Relaxed point defects in Ho3CuGeS7 (P63)

Each is one defect in a periodic cell, named by the atoms that it adds and removes. Nearby atoms may have rearranged, and its site needn't be the most stable one. Unless it was free, the lattice is the bulk crystal's, which may come from another functional.

One S vacancy (Cu4Ge4Ho12S27, charge +2), relaxed in r2SCAN:
47
Lattice="9.7563 0 0 4.8781 8.4492 0 0 0 11.7326" pbc="T T T"
S 7.761 0.844 0.245
S 1.772 1.343 0.325
S 5.18 6.222 0.381
Cu 4.896 8.41 0.482
S 10.031 7.671 1.414
S 11.405 4.438 1.483
S 4.836 2.853 1.724
Ho 6.845 1.265 2.842
Ge 10.695 6.076 2.759
Ho 2.422 1.832 2.975
Ho 5.08 5.396 3.049
S 9.437 2.187 3.136
S 6.856 7.448 3.144
Cu 9.748 -0.001 3.256
S 12.691 7.153 3.414
S 4.629 0.781 4.408
S 6.727 3.62 4.382
S 3.204 3.982 4.504
S 9.759 5.637 4.674
Ge 4.884 2.782 5.358
Ho 9.339 2.993 5.83
Ho 7.669 7.256 5.82
S 1.764 1.299 6.091
S 5.094 6.252 6.09
Ho 12.127 6.619 6.107
S 7.711 0.899 6.195
Cu 14.611 8.447 6.222
S 7.852 4.823 7.341
S 11.283 4.384 7.427
S 9.911 7.636 7.452
S 4.885 2.79 7.558
Ge 9.662 5.609 8.36
Ho 2.45 1.855 8.713
Ho 5.321 5.384 8.718
Ho 6.936 1.211 8.811
S 12.841 7.104 8.991
S 9.524 2.154 9.081
S 6.891 7.564 9.064
Cu 4.864 8.406 9.209
S 3.294 4.041 10.247
S 4.617 0.839 10.308
S 6.769 3.637 10.412
S 9.678 5.592 10.584
Ge 4.87 2.841 11.254
Ho 12.241 6.548 11.526
Ho 9.41 2.924 11.631
Ho 7.674 7.398 11.646

One S vacancy (Cu4Ge4Ho12S27, charge -2), relaxed in r2SCAN:
47
Lattice="9.7563 0 0 4.8781 8.4492 0 0 0 11.7326" pbc="T T T"
Ho 9.495 3.015 0.139
Ho 12.044 6.582 0.132
Ho 7.749 7.32 0.051
S 7.773 0.889 0.333
S 1.801 1.298 0.35
S 5.195 6.204 0.366
Cu 4.898 8.393 0.469
S 11.432 4.403 1.625
S 9.983 7.671 1.589
S 4.892 2.853 1.664
Ge 9.425 5.466 2.276
Ho 6.901 1.192 2.891
Ho 2.451 1.865 2.938
Ho 5.116 5.468 2.97
S 9.501 2.211 3.168
S 12.816 7.178 3.243
S 6.894 7.498 3.206
Cu 0.003 0.005 3.314
S 6.747 3.659 4.322
S 4.652 0.849 4.361
S 3.278 4.012 4.393
S 9.767 5.665 4.6
Ge 4.918 2.836 5.32
Ho 9.41 3.166 5.823
Ho 12.071 6.613 5.854
Ho 7.788 7.15 5.877
S 7.781 0.97 6.128
S 1.827 1.252 6.065
S 5.054 6.257 6.131
Cu 0.01 0.011 6.252
S 11.461 4.342 7.19
S 7.884 4.821 7.333
S 10.024 7.745 7.25
S 4.924 2.833 7.526
Ge 9.857 5.636 8.465
Ho 2.447 1.895 8.63
Ho 6.954 1.186 8.721
Ho 5.315 5.421 8.721
S 6.906 7.57 9.098
S 9.563 2.198 9.169
S 12.811 7.146 9.205
Cu 4.871 8.434 9.288
S 4.62 0.818 10.225
S 3.277 4.041 10.225
S 6.751 3.597 10.325
S 9.556 5.546 11.034
Ge 4.865 2.816 11.187

One S vacancy (Cu4Ge4Ho12S27, charge +1, atomic moments summing to 0.7 μB), loosely relaxed in r2SCAN:
47
Lattice="9.7563 0 0 4.8781 8.4492 0 0 0 11.7326" pbc="T T T"
S 7.766 0.836 0.247
S 1.781 1.296 0.273
S 5.187 6.206 0.382
Cu 4.894 8.391 0.481
S 11.376 4.325 1.359
S 10.033 7.608 1.433
S 4.869 2.867 1.714
Ho 6.873 1.234 2.841
Ge 10.731 5.957 2.806
Ho 2.429 1.876 2.899
Ho 5.097 5.464 3.047
S 9.459 2.239 3.144
S 6.892 7.493 3.141
Cu 0.044 0.062 3.31
S 12.808 7.226 3.391
S 4.61 0.806 4.386
S 6.711 3.625 4.379
S 3.184 4.02 4.466
S 9.624 5.616 4.74
Ge 4.859 2.803 5.334
Ho 9.332 3.022 5.84
Ho 7.651 7.247 5.838
Ho 12.095 6.626 6.043
S 1.751 1.3 6.119
S 5.074 6.253 6.118
S 7.697 0.906 6.2
Cu 9.717 0.004 6.252
S 11.287 4.394 7.423
S 7.827 4.813 7.383
S 9.906 7.644 7.441
S 4.868 2.798 7.542
Ge 9.659 5.614 8.349
Ho 2.45 1.843 8.726
Ho 5.319 5.392 8.731
Ho 6.938 1.212 8.81
S 12.828 7.111 9.013
S 9.525 2.151 9.078
S 6.889 7.561 9.089
Cu 4.859 8.402 9.222
S 3.307 4.041 10.227
S 4.626 0.839 10.293
S 6.772 3.629 10.398
S 9.677 5.593 10.57
Ge 4.877 2.838 11.247
Ho 9.432 2.922 11.642
Ho 12.217 6.53 11.567
Ho 7.708 7.36 11.705

One Ho vacancy (Cu4Ge4Ho11S28, charge -3), relaxed in r2SCAN:
47
Lattice="9.7563 0 0 4.8781 8.4492 0 0 0 11.7326" pbc="T T T"
Ho 12.155 6.603 0.014
Ho 7.696 7.19 0.023
S 7.674 0.805 0.212
S 1.892 1.202 0.323
S 5.098 6.288 0.3
Cu 9.744 0.092 0.392
S 7.835 4.814 1.539
S 9.981 7.562 1.531
S 11.449 4.443 1.57
S 4.878 2.82 1.674
Ge 9.728 5.516 2.416
Ho 7.02 1.237 2.776
Ho 2.406 1.892 2.819
Ho 5.335 5.433 2.883
S 12.863 7.184 3.274
S 6.904 7.577 3.28
Cu 0.015 0.012 3.444
S 9.543 2.198 3.375
S 4.667 0.833 4.347
S 3.311 4.041 4.408
S 6.756 3.596 4.464
S 9.755 5.609 4.651
Ge 4.888 2.799 5.364
Ho 12.187 6.615 5.843
Ho 7.712 7.25 5.857
Ho 9.379 2.971 6.006
S 7.724 0.85 6.2
S 1.851 1.281 6.233
S 5.12 6.252 6.183
Cu 0.023 0.005 6.33
S 10.008 7.661 7.327
S 11.37 4.455 7.381
S 7.908 4.89 7.409
S 4.862 2.794 7.569
Ge 9.769 5.69 8.359
Ho 5.257 5.411 8.819
Ho 6.969 1.196 8.864
Ho 2.357 1.868 8.879
S 9.474 2.182 8.905
S 12.853 7.121 9.087
S 6.886 7.552 9.106
Cu 9.746 0.007 9.15
S 4.616 0.831 10.277
S 6.709 3.627 10.28
S 3.238 4.049 10.302
S 9.777 5.71 10.517
Ge 4.877 2.838 11.197

One Ho vacancy (Cu4Ge4Ho11S28, charge -2, atomic moments summing to 0.8 μB), relaxed in r2SCAN:
47
Lattice="9.7563 0 0 4.8781 8.4492 0 0 0 11.7326" pbc="T T T"
S 7.676 0.847 0.217
S 1.853 1.16 0.335
S 5.124 6.338 0.304
Cu 9.679 0.104 0.428
S 7.853 4.841 1.531
S 10.032 7.578 1.515
S 11.462 4.425 1.573
S 4.868 2.829 1.685
Ge 9.75 5.523 2.419
Ho 6.997 1.23 2.85
Ho 2.403 1.897 2.885
Ho 5.347 5.441 2.929
S 12.878 7.178 3.267
S 6.911 7.589 3.276
S 9.53 2.196 3.356
Cu 0.019 0.016 3.494
S 4.657 0.834 4.366
S 3.313 4.047 4.42
S 6.761 3.594 4.473
S 9.763 5.616 4.647
Ge 4.887 2.804 5.374
Ho 12.191 6.603 5.839
Ho 7.718 7.259 5.861
Ho 9.367 2.975 5.994
S 7.718 0.844 6.17
S 1.841 1.293 6.204
S 5.13 6.252 6.17
Cu 0.019 0.005 6.316
S 10.019 7.661 7.332
S 11.37 4.445 7.38
S 7.906 4.892 7.406
S 4.857 2.797 7.577
Ge 9.772 5.685 8.346
Ho 6.947 1.188 8.824
Ho 2.34 1.893 8.838
Ho 5.276 5.406 8.795
S 9.455 2.171 8.893
Cu 9.742 0.001 9.115
S 12.853 7.115 9.094
S 6.888 7.566 9.091
S 4.584 0.836 10.287
S 6.712 3.612 10.288
S 3.245 4.062 10.319
S 9.776 5.666 10.506
Ge 4.879 2.839 11.211
Ho 12.13 6.519 11.708
Ho 7.768 7.179 11.719

One Ge vacancy (Cu4Ge3Ho12S28, charge -4), relaxed in r2SCAN:
47
Lattice="9.7563 0 0 4.8781 8.4492 0 0 0 11.7326" pbc="T T T"
S 1.848 1.238 0.241
S 7.778 0.958 0.26
Ho 9.391 3.178 0.255
S 5.032 6.26 0.255
Ho 12.036 6.559 0.257
Ho 7.816 7.141 0.289
Cu 0.014 0.013 0.398
S 11.452 4.338 1.507
S 7.778 4.795 1.542
S 10.028 7.763 1.514
S 4.872 2.81 1.651
Ho 2.411 1.99 2.748
Ho 6.838 1.101 2.763
Ho 5.385 5.369 2.756
S 9.49 2.17 3.182
S 12.857 7.121 3.209
S 6.905 7.581 3.167
Cu 4.875 8.432 3.33
S 4.597 0.821 4.374
S 6.74 3.562 4.41
S 3.31 4.047 4.384
S 9.749 5.629 4.67
Ge 4.876 2.8 5.349
Ho 12.029 6.57 5.738
Ho 7.781 7.138 5.743
Ho 9.403 3.154 5.753
S 7.745 0.906 6.195
S 1.808 1.282 6.22
S 5.086 6.26 6.2
Cu 9.76 0.009 6.332
S 11.365 4.413 7.402
S 7.881 4.837 7.425
S 9.983 7.66 7.394
S 4.864 2.803 7.549
Ge 9.752 5.648 8.331
Ho 6.991 1.2 8.809
Ho 2.424 1.796 8.831
Ho 5.246 5.469 8.82
S 9.539 2.191 9.192
S 12.806 7.152 9.218
S 6.897 7.535 9.203
Cu 4.867 8.431 9.288
S 4.672 0.823 10.223
S 6.725 3.617 10.25
S 3.289 4.004 10.222
S 9.759 5.636 10.545
Ge 4.888 2.808 11.185

One Ge vacancy (Cu4Ge3Ho12S28, charge -3, atomic moments summing to 0.7 μB), relaxed in r2SCAN:
47
Lattice="9.7563 0 0 4.8781 8.4492 0 0 0 11.7326" pbc="T T T"
Ho 9.436 3.133 0.202
Ho 12.056 6.546 0.226
Ho 7.837 7.214 0.213
S 7.778 0.903 0.287
S 1.814 1.247 0.251
S 5.066 6.221 0.278
Cu 4.894 8.41 0.395
S 11.402 4.344 1.517
S 7.794 4.847 1.492
S 10.029 7.76 1.503
S 4.889 2.835 1.668
Ho 6.849 1.102 2.817
Ho 2.41 1.991 2.777
Ho 5.331 5.402 2.836
S 9.473 2.174 3.164
S 12.857 7.119 3.212
S 6.905 7.58 3.155
Cu 4.879 8.435 3.326
S 4.592 0.825 4.382
S 6.733 3.572 4.413
S 3.295 4.043 4.402
S 9.744 5.633 4.647
Ge 4.872 2.802 5.362
Ho 12.022 6.561 5.748
Ho 7.789 7.141 5.748
Ho 9.398 3.163 5.752
S 7.742 0.906 6.175
S 1.801 1.287 6.197
S 5.092 6.261 6.179
Cu 9.757 0.01 6.322
S 11.363 4.409 7.402
S 7.88 4.836 7.427
S 9.987 7.661 7.401
S 4.873 2.806 7.562
Ge 9.753 5.646 8.328
Ho 6.99 1.19 8.795
Ho 2.426 1.804 8.802
Ho 5.253 5.462 8.802
S 9.535 2.182 9.197
S 12.816 7.146 9.224
S 6.9 7.537 9.203
Cu 4.872 8.425 9.288
S 4.66 0.829 10.239
S 3.285 4.009 10.234
S 6.737 3.612 10.289
S 9.767 5.632 10.54
Ge 4.881 2.815 11.199

One interstitial S atom (Cu4Ge4Ho12S29, charge -2), loosely relaxed in r2SCAN:
49
Lattice="9.7563 0 0 4.8781 8.4492 0 0 0 11.7326" pbc="T T T"
Ho 12.272 6.405 0.098
Cu 14.485 8.347 0.2
S 7.621 0.788 0.327
S 5.252 6.236 0.304
S 3.412 1.253 1.272
S 11.395 4.122 1.529
S 8.008 4.963 1.502
S 10.17 7.479 1.551
S 5.6 3.142 1.763
Ge 9.908 5.496 2.452
Ho 6.875 1.105 2.959
Ho 5.399 5.46 2.978
S 12.894 7.025 3.206
S 9.38 2.116 3.287
Ho 2.277 1.902 3.399
S 6.907 7.572 3.402
Cu 4.858 8.397 3.412
S 4.622 0.827 4.533
S 3.368 4.092 4.499
S 6.797 3.605 4.552
S 9.796 5.564 4.669
Ge 4.931 2.822 5.444
Ho 12.228 6.506 5.829
Ho 9.242 2.984 5.961
Ho 7.682 7.275 5.999
S 7.666 0.768 6.072
S 1.735 1.332 6.174
S 5.12 6.24 6.243
Cu 14.602 8.432 6.329
S 10.079 7.579 7.348
S 11.383 4.396 7.41
S 7.898 4.894 7.407
S 4.854 2.828 7.625
Ge 9.779 5.619 8.353
Ho 6.852 1.091 8.726
S 9.273 2.234 8.704
Ho 2.342 1.928 8.809
Ho 5.318 5.407 8.912
S 6.936 7.562 8.894
Cu 9.774 0.079 9.236
S 12.899 7.115 9.216
S 4.595 0.751 10.181
S 6.616 3.441 10.292
S 3.315 4.003 10.4
S 9.751 5.623 10.541
S 1.259 1.325 11.14
Ge 4.695 2.592 11.525
Ho 9.053 2.999 11.518
Ho 7.784 7.472 11.711

One interstitial S atom (Cu4Ge4Ho12S29, charge -1, atomic moments summing to 0.7 μB), loosely relaxed in r2SCAN:
49
Lattice="9.7563 0 0 4.8781 8.4492 0 0 0 11.7326" pbc="T T T"
Ho 12.257 6.445 0.092
Cu 14.519 8.354 0.217
S 7.659 0.806 0.32
S 5.233 6.227 0.301
S 3.137 1.356 1.12
S 11.33 4.2 1.525
S 7.948 4.948 1.529
S 10.122 7.543 1.537
S 5.462 3.02 1.774
Ge 9.843 5.561 2.465
Ho 6.918 1.09 2.978
Ho 5.393 5.436 2.97
S 12.881 7.022 3.211
S 9.407 2.113 3.288
Ho 2.283 1.89 3.439
S 6.905 7.556 3.391
Cu 4.858 8.381 3.4
S 4.631 0.808 4.512
S 6.796 3.583 4.531
S 3.367 4.086 4.507
S 9.784 5.579 4.677
Ge 4.937 2.804 5.436
Ho 12.225 6.514 5.846
Ho 9.264 2.981 5.964
Ho 7.691 7.245 5.986
S 7.686 0.783 6.099
S 1.75 1.319 6.182
S 5.128 6.236 6.228
Cu 14.615 8.426 6.296
S 11.379 4.391 7.406
S 7.901 4.862 7.425
S 10.069 7.584 7.361
S 4.873 2.809 7.62
Ge 9.779 5.617 8.352
Ho 6.885 1.097 8.744
Ho 2.394 1.916 8.786
S 9.345 2.208 8.816
Ho 5.313 5.409 8.876
S 6.942 7.552 8.929
Cu 0.027 0.036 9.202
S 12.891 7.105 9.197
S 4.627 0.753 10.208
S 6.66 3.478 10.296
S 3.322 4.011 10.377
S 9.767 5.627 10.543
S 1.339 1.324 11.206
Ge 4.782 2.654 11.425
Ho 9.092 3.04 11.589
Ho 7.783 7.406 11.712

One interstitial S atom (Cu4Ge4Ho12S29, charge -3, atomic moments summing to 0.7 μB), loosely relaxed in r2SCAN:
49
Lattice="9.7563 0 0 4.8781 8.4492 0 0 0 11.7326" pbc="T T T"
Ho 12.28 6.381 0.085
Cu 14.457 8.361 0.197
S 7.596 0.827 0.338
S 5.249 6.258 0.332
S 3.379 1.176 1.267
S 11.404 4.109 1.519
S 7.992 4.939 1.484
S 10.177 7.459 1.531
S 5.493 3.156 1.928
Ge 9.899 5.477 2.428
Ho 6.892 1.161 2.982
Ho 5.405 5.463 3.03
S 12.895 7.047 3.205
S 9.412 2.125 3.303
Ho 2.324 1.89 3.383
Cu 4.871 8.406 3.424
S 6.917 7.564 3.451
S 4.645 0.831 4.545
S 3.365 4.093 4.525
S 6.833 3.63 4.626
S 9.796 5.565 4.653
Ge 4.946 2.832 5.453
Ho 12.223 6.511 5.809
Ho 9.264 2.991 5.967
Ho 7.684 7.263 6.016
S 7.676 0.772 6.075
S 1.755 1.326 6.176
S 5.104 6.238 6.249
Cu 14.611 8.435 6.337
S 10.095 7.567 7.316
S 11.392 4.397 7.385
S 7.915 4.893 7.397
S 4.856 2.831 7.634
Ge 9.793 5.616 8.343
Ho 6.827 1.108 8.742
S 9.283 2.238 8.682
Ho 2.369 1.923 8.812
Ho 5.282 5.383 8.922
S 6.898 7.536 8.87
Cu 9.761 0.089 9.229
S 12.882 7.144 9.219
S 4.552 0.685 10.079
S 6.657 3.494 10.275
S 3.288 4.028 10.359
S 9.768 5.619 10.533
S 1.244 1.318 11.119
Ge 4.713 2.566 11.546
Ho 9.046 3.008 11.473
Ho 7.795 7.464 11.639

One interstitial Ho atom (Cu4Ge4Ho13S28, charge +3), loosely relaxed in r2SCAN:
49
Lattice="9.7563 0 0 4.8781 8.4492 0 0 0 11.7326" pbc="T T T"
S 7.812 0.905 0.245
S 1.794 1.304 0.369
S 5.18 6.236 0.4
S 7.911 4.848 1.535
S 10.023 7.608 1.468
S 11.354 4.369 1.563
S 4.789 2.931 1.704
Ho 0.071 0.008 1.867
Ge 9.758 5.626 2.497
Ho 6.629 1.277 2.691
Ho 2.579 1.906 3.076
Ho 5.45 5.318 3.133
S 9.599 2.217 3.305
S 12.855 7.159 3.283
S 6.96 7.581 3.274
Cu 8.696 0.522 4.372
S 4.722 0.754 4.472
S 6.86 3.452 4.474
S 3.388 4.036 4.502
S 9.825 5.635 4.686
Ge 4.972 2.762 5.429
Ho 12.238 6.596 5.887
Ho 7.829 7.261 5.894
Ho 9.477 3.051 5.977
S 1.932 1.354 6.116
S 5.219 6.204 6.075
Cu 5.129 8.391 6.342
S 7.927 0.834 6.399
S 11.473 4.456 7.396
S 7.963 4.87 7.387
S 10.104 7.674 7.405
S 4.977 2.786 7.613
Ge 9.828 5.661 8.285
Ho 2.532 1.896 8.73
Ho 5.345 5.4 8.697
Cu 0.083 0.106 8.756
Ho 6.967 1.215 8.912
S 9.58 2.28 9.045
S 6.94 7.592 9.019
S 12.942 7.148 9.161
S 4.641 0.832 10.346
S 6.764 3.64 10.347
S 3.302 4.069 10.273
S 9.758 5.656 10.487
Cu 14.234 7.993 10.944
Ge 4.878 2.854 11.231
Ho 9.418 3.136 11.628
Ho 12.075 6.409 11.706
Ho 7.769 7.254 11.651

One interstitial Ge atom (Cu4Ge5Ho12S28, charge +4), loosely relaxed in r2SCAN:
49
Lattice="9.7563 0 0 4.8781 8.4492 0 0 0 11.7326" pbc="T T T"
Ho 12.089 6.504 0.12
S 7.576 1.005 0.218
S 1.765 1.192 0.393
S 5.199 6.42 0.556
S 7.851 4.878 1.536
S 9.948 7.627 1.504
S 11.284 4.334 1.554
S 4.851 2.865 1.741
Ge 5.318 8.447 1.798
Ge 9.711 5.624 2.489
Ho 6.807 1.164 2.837
S 9.495 1.978 3.042
Ho 2.584 1.987 3.086
Ho 5.378 5.308 3.131
S 12.757 7.037 3.134
S 6.906 7.65 3.265
Cu 14.361 8.287 4.038
S 4.678 0.758 4.479
S 6.876 3.482 4.471
S 3.398 4.04 4.532
S 9.721 5.596 4.679
Ge 5.004 2.751 5.429
Ho 12.167 6.61 5.767
Ho 9.366 3.02 5.994
S 5.195 6.277 6.034
Ho 7.817 7.333 6.038
S 1.841 1.393 6.078
S 7.826 0.828 6.218
Cu 0.115 0.011 6.425
S 11.493 4.487 7.367
S 7.972 4.878 7.424
S 10.164 7.669 7.428
S 4.987 2.813 7.609
Ge 9.862 5.658 8.303
Ho 5.299 5.421 8.645
Ho 2.517 2.013 8.67
Ho 6.967 1.207 8.892
S 7 7.601 8.91
Cu 0.155 0.116 8.979
S 9.556 2.292 9.03
S 13.046 7.235 9.365
S 4.561 0.892 10.303
S 6.72 3.744 10.356
S 3.291 4.118 10.354
S 9.846 5.631 10.502
Ge 4.873 2.876 11.264
Cu 14.242 8.365 11.317
Ho 7.87 7.186 11.515
Ho 9.267 3.145 11.667

One interstitial Ge atom (Cu4Ge5Ho12S28, charge +2), loosely relaxed in r2SCAN:
49
Lattice="9.7563 0 0 4.8781 8.4492 0 0 0 11.7326" pbc="T T T"
Ho 12.258 6.695 0.039
S 7.822 0.966 0.239
S 5.15 6.269 0.272
Cu 0.085 0.044 0.39
S 2.016 1.198 0.667
Ge 10.308 2.85 1.258
S 7.969 4.853 1.486
S 10.009 7.714 1.504
S 4.883 2.777 1.763
S 11.61 4.634 1.835
Ge 9.757 5.762 2.5
Ho 7.007 1.204 2.913
Ho 5.296 5.372 2.926
S 12.91 7.172 3.186
Ho 2.726 1.576 3.279
S 9.7 2.126 3.349
S 6.974 7.406 3.363
Cu 4.99 8.367 3.385
S 4.877 0.737 4.549
S 6.851 3.622 4.457
S 3.375 3.971 4.47
S 9.747 5.639 4.691
Ge 5.01 2.81 5.398
Ho 12.191 6.63 5.776
Ho 9.387 3.051 5.979
Ho 7.644 7.136 5.979
S 7.785 0.871 6.073
S 1.867 1.265 6.093
S 5.079 6.234 6.189
Cu 4.924 8.444 6.236
S 11.438 4.456 7.348
S 10.002 7.662 7.339
S 7.94 4.823 7.537
S 4.886 2.825 7.581
Ge 9.847 5.682 8.306
Ho 6.794 1.101 8.663
Ho 2.464 1.824 8.65
S 9.46 2.129 8.761
Ho 5.068 5.468 8.794
S 6.83 7.544 9.078
S 12.774 7.161 9.153
Cu 14.581 8.445 9.212
S 6.325 3.559 10.233
S 4.519 0.737 10.288
S 3.013 3.946 10.366
S 9.852 5.747 10.515
Ho 8.684 3.343 10.918
Ge 4.567 2.696 11.323
Ho 7.731 7.199 11.688

One interstitial Ge atom (Cu4Ge5Ho12S28, charge +3, atomic moments summing to 0.8 μB), loosely relaxed in r2SCAN:
49
Lattice="9.7563 0 0 4.8781 8.4492 0 0 0 11.7326" pbc="T T T"
Ho 12.055 6.438 0.078
S 7.87 0.905 0.413
S 1.786 1.29 0.435
S 5.196 6.362 0.396
Ge 0.115 0.071 1.4
S 11.325 4.363 1.579
S 7.895 4.882 1.553
S 10.039 7.642 1.555
S 4.914 2.831 1.807
Ge 9.745 5.645 2.527
Ho 6.94 1.222 3.097
Ho 2.513 1.899 3.119
Ho 5.351 5.389 3.113
S 12.84 7.103 3.268
S 6.977 7.57 3.332
S 9.543 2.209 3.357
Cu 4.894 8.417 3.702
S 4.671 0.817 4.523
S 3.326 4.06 4.523
S 6.804 3.606 4.557
S 9.78 5.642 4.715
Ge 4.926 2.825 5.452
Ho 12.202 6.597 5.867
Ho 9.404 3.062 5.964
Ho 7.766 7.286 5.959
S 5.169 6.27 6.131
Cu 0.049 0.026 6.174
S 7.763 0.884 6.152
S 1.84 1.352 6.176
S 11.433 4.453 7.424
S 7.932 4.879 7.445
S 10.074 7.678 7.412
S 4.909 2.838 7.644
Ge 9.811 5.672 8.312
Cu 0.105 0.082 8.635
Ho 5.336 5.412 8.747
Ho 6.928 1.224 8.753
Ho 2.511 1.926 8.77
S 9.531 2.233 9.06
S 12.892 7.159 9.126
S 6.952 7.603 9.065
S 4.663 0.841 10.373
S 6.777 3.613 10.379
S 3.33 4.071 10.392
S 9.788 5.659 10.521
Cu 14.129 8.027 10.815
Ge 4.923 2.832 11.343
Ho 9.351 3.18 11.669
Ho 7.864 7.255 11.675

One interstitial Ge atom (Cu4Ge5Ho12S28, charge +1, atomic moments summing to 0.7 μB), loosely relaxed in r2SCAN:
49
Lattice="9.7563 0 0 4.8781 8.4492 0 0 0 11.7326" pbc="T T T"
Ho 12.21 6.702 0.046
S 7.805 0.966 0.208
S 5.109 6.273 0.239
Cu 0.069 0.047 0.387
S 2.015 1.166 0.68
Ge 10.395 2.89 1.228
S 7.844 4.812 1.367
S 10.015 7.716 1.468
S 4.878 2.761 1.752
S 11.664 4.656 1.835
Ge 9.678 5.734 2.547
Ho 7.025 1.225 2.849
Ho 5.292 5.352 2.861
S 12.916 7.194 3.207
Ho 2.746 1.551 3.278
S 9.726 2.148 3.324
S 6.982 7.378 3.382
Cu 5.011 8.372 3.37
S 6.875 3.639 4.432
S 3.395 3.964 4.447
S 4.926 0.73 4.527
S 9.76 5.64 4.847
Ge 5.038 2.809 5.37
Ho 12.152 6.666 5.796
Ho 9.431 3.081 5.985
Ho 7.646 7.083 6.012
S 7.805 0.901 6.111
S 1.89 1.25 6.085
S 5.056 6.236 6.215
Cu 0.058 0 6.259
S 11.476 4.453 7.376
S 9.996 7.689 7.378
S 4.887 2.824 7.561
S 7.94 4.793 7.574
Ge 9.855 5.677 8.301
Ho 2.465 1.815 8.646
Ho 6.806 1.133 8.686
S 9.496 2.141 8.795
Ho 5.02 5.469 8.805
S 6.824 7.531 9.086
Cu 9.702 0 9.207
S 12.762 7.179 9.158
S 6.272 3.551 10.187
S 4.504 0.741 10.277
S 2.994 3.931 10.372
S 9.85 5.748 10.51
Ho 8.66 3.369 10.956
Ge 4.557 2.694 11.316
Ho 7.747 7.164 11.693

S in place of one Ho atom (Cu4Ge4Ho11S29, charge +1), loosely relaxed in r2SCAN:
48
Lattice="9.7563 0 0 4.8781 8.4492 0 0 0 11.7326" pbc="T T T"
Ho 7.77 7.217 0.011
S 1.954 1.26 0.226
S 7.852 1.05 0.344
S 5.136 6.337 0.309
Cu 0.057 0.096 0.483
S 11.469 4.382 1.505
S 7.888 4.878 1.522
S 10.143 7.622 1.453
S 4.971 2.815 1.764
Ge 9.832 5.574 2.37
Ho 2.434 1.906 2.801
Ho 5.299 5.492 2.936
Ho 6.987 1.238 3.101
S 12.896 7.199 3.233
S 6.936 7.608 3.221
S 9.551 2.224 3.275
Cu 0.048 0.043 3.427
S 4.571 0.854 4.439
S 3.253 4.052 4.42
S 6.714 3.653 4.498
S 9.762 5.67 4.589
Ge 4.838 2.846 5.395
Ho 9.395 3.097 5.78
Ho 12.168 6.547 5.784
Ho 7.692 7.322 5.828
S 7.715 0.914 6.069
S 5.104 6.31 6.112
Cu 9.725 0.053 6.424
S 1.759 1.335 6.401
S 10.006 7.642 7.312
S 11.328 4.398 7.403
S 7.894 4.879 7.362
S 4.836 2.842 7.608
Ge 9.75 5.661 8.326
Ho 6.815 1.052 8.578
Ho 5.302 5.499 8.649
Ho 2.445 1.835 8.977
S 12.829 7.084 9.09
S 6.896 7.563 9.113
S 9.381 2.104 9.258
Cu 4.845 8.388 9.368
S 4.709 0.724 10.286
S 6.777 3.486 10.281
S 3.485 4.036 10.3
S 9.746 5.581 10.495
S 8.592 2.847 11.245
Ge 4.868 2.658 11.344
Ho 12.208 6.398 11.703

S in place of one Ho atom (Cu4Ge4Ho11S29, charge -1), relaxed in r2SCAN:
48
Lattice="9.7563 0 0 4.8781 8.4492 0 0 0 11.7326" pbc="T T T"
S 1.894 1.169 0.285
S 9.026 3.138 0.318
S 5.095 6.297 0.299
Cu 9.694 0.049 0.476
S 7.935 1.35 0.495
S 8.121 4.647 1.438
S 10.124 7.577 1.436
S 11.701 4.446 1.594
S 4.921 2.815 1.686
Ge 10.012 5.568 2.429
Ho 2.461 1.811 2.797
Ho 4.998 5.395 2.92
Ho 7.064 1.306 3.123
S 6.918 7.365 3.134
S 12.861 7.238 3.332
Cu 4.978 8.43 3.422
S 9.645 2.177 3.461
S 4.613 0.8 4.355
S 6.657 3.681 4.472
S 3.175 3.966 4.465
S 9.797 5.601 4.625
Ge 4.812 2.787 5.362
Ho 7.679 7.204 5.777
Ho 12.153 6.611 5.876
Ho 9.466 2.968 6.034
S 7.697 0.892 6.075
S 5.072 6.243 6.135
S 1.844 1.217 6.244
Cu 14.623 8.444 6.264
S 9.956 7.661 7.291
S 11.386 4.458 7.41
S 7.896 4.874 7.35
S 4.788 2.784 7.554
Ge 9.741 5.682 8.307
Ho 6.894 1.268 8.678
Ho 5.184 5.417 8.747
Ho 2.329 1.805 8.882
S 9.428 2.162 8.871
S 12.782 7.19 9.075
S 6.841 7.527 9.102
Cu 14.586 8.448 9.112
S 6.619 3.655 10.181
S 4.693 0.801 10.308
S 3.199 4.023 10.287
S 9.771 5.759 10.469
Ge 4.859 2.829 11.2
Ho 12.186 6.417 11.589
Ho 7.727 7.213 11.68

S in place of one Ho atom (Cu4Ge4Ho11S29, charge -3), loosely relaxed in r2SCAN:
48
Lattice="9.7563 0 0 4.8781 8.4492 0 0 0 11.7326" pbc="T T T"
Ho 7.795 7.295 0.018
S 2.005 1.285 0.303
S 5.132 6.291 0.305
Cu 0.189 0.061 0.61
S 8.308 1.656 0.9
S 10.198 7.661 1.459
S 11.483 4.46 1.597
S 7.912 4.995 1.555
S 4.932 2.852 1.707
Ge 9.82 5.652 2.416
Ho 2.432 1.962 2.816
Ho 5.355 5.5 2.884
Ho 7.024 1.226 3.144
S 6.944 7.661 3.247
S 12.945 7.196 3.34
Cu 0.057 0.091 3.468
S 9.609 2.297 3.491
S 4.587 0.89 4.405
S 3.304 4.11 4.407
S 6.745 3.669 4.511
S 9.798 5.712 4.647
Ge 4.852 2.877 5.376
Ho 7.718 7.333 5.82
Ho 12.242 6.592 5.897
S 7.701 0.877 6.042
Ho 9.375 3.042 6.035
S 5.184 6.302 6.15
Cu 9.771 0.056 6.318
S 1.847 1.325 6.253
S 9.988 7.704 7.321
S 11.346 4.454 7.378
S 7.892 4.979 7.386
S 4.806 2.861 7.568
Ge 9.767 5.723 8.34
Ho 6.863 1.226 8.663
S 9.404 2.216 8.741
Ho 5.323 5.438 8.791
S 12.834 7.011 8.816
Ho 2.283 1.887 8.89
Cu 9.638 0.025 9.146
S 6.823 7.619 9.158
S 4.594 0.856 10.235
S 6.729 3.595 10.265
S 3.289 4.048 10.277
S 9.739 5.649 10.493
S 7.828 0.431 11.039
Ge 4.914 2.822 11.226
Ho 12.186 6.35 11.564
